Relaxed point defects in Hf4N3 (R3m)

Each is one defect in a periodic cell, named by the atoms that it adds and removes. Nearby atoms may have rearranged, and its site needn't be the most stable one. Unless it was free, the lattice is the bulk crystal's, which may come from another functional.

One interstitial Br atom (BrHf52N39, net moment 1.3 μB), relaxed in r2SCAN with the lattice free:
92
Lattice="-11.1866 -2.7632 0.0014 -3.1896 -11.0792 -0.0001 -19.1696 -18.456 10.6195" pbc="T T T"
Hf -9.313 -10.92 0.141
Hf -12.996 -10.918 0.152
Hf -7.956 -3.036 0.159
N -12.723 -12.89 1.192
Hf -15.913 -9.232 2.548
Hf -17.534 -17.518 2.564
Hf -15.951 -14.754 2.612
Hf -9.525 -14.753 2.638
Hf -12.761 -14.711 2.6
Hf -14.331 -12.012 2.604
Hf -11.197 -12.004 2.593
Hf -7.964 -11.99 2.604
Hf -12.742 -9.192 2.617
Hf -9.565 -9.205 2.627
Hf -6.366 -9.214 2.564
Hf -11.146 -6.426 2.583
Hf -7.956 -6.403 2.553
N -19.117 -18.456 3.837
N -15.956 -12.895 3.847
N -17.542 -10.121 3.832
N -9.542 -7.338 3.835
N -15.938 -18.419 3.855
N -17.52 -15.677 3.853
N -14.347 -15.676 3.864
N -11.153 -15.666 3.869
N -12.738 -12.896 3.938
N -9.558 -12.895 3.867
N -14.345 -10.138 3.868
N -11.146 -10.142 3.867
N -7.954 -10.137 3.853
Hf -22.323 -22.121 5.206
Hf -20.725 -19.365 5.206
Hf -17.524 -19.372 5.199
Hf -14.34 -19.371 5.207
Hf -19.14 -16.583 5.208
Hf -15.941 -16.591 5.229
Hf -12.729 -16.576 5.201
Hf -20.736 -13.823 5.226
Hf -17.558 -13.818 5.201
Hf -14.329 -13.818 5.224
Hf -11.148 -13.826 5.243
Hf -15.943 -11.055 5.207
Hf -12.746 -11.045 5.241
N -25.519 -23.969 6.647
N -22.32 -23.978 6.639
N -23.85 -21.238 6.604
N -20.728 -21.206 6.625
N -17.532 -21.194 6.646
N -19.205 -18.479 6.607
N -15.931 -18.454 6.648
N -22.337 -18.441 6.646
N -20.73 -15.668 6.65
N -17.541 -15.652 6.648
N -15.943 -12.816 6.609
N -14.332 -15.663 6.662
N -12.744 -12.9 6.657
Hf -25.356 -20.372 7.743
Hf -17.69 -17.6 7.728
Hf -15.937 -14.551 7.754
Hf -25.521 -25.817 7.937
Hf -20.779 -17.508 7.949
Hf -22.321 -25.819 7.952
Hf -23.906 -23.086 7.952
Hf -27.113 -23.042 7.962
Hf -20.747 -23.021 7.959
Hf -17.504 -23.02 7.959
Hf -22.288 -20.278 7.961
Hf -19.15 -20.324 7.95
Hf -23.937 -17.513 7.973
N -28.74 -27.651 9.17
N -25.517 -27.661 9.171
N -27.104 -24.899 9.171
N -23.924 -24.895 9.165
N -20.706 -24.901 9.171
N -25.512 -22.103 9.173
N -22.332 -22.119 9.181
N -19.133 -22.134 9.182
N -23.925 -19.38 9.168
N -20.714 -19.351 9.19
N -17.549 -19.34 9.167
N -19.123 -16.61 9.164
Br -27.127 -19.362 9.355
Hf -25.496 -29.512 10.582
Hf -30.325 -26.741 10.575
Hf -27.107 -26.736 10.56
Hf -23.952 -26.722 10.558
Hf -28.72 -24.01 10.569
Hf -25.51 -23.992 10.565
Hf -22.329 -23.945 10.575
Hf -23.935 -21.201 10.57
Hf -20.723 -21.197 10.592
Hf -19.093 -18.417 10.56
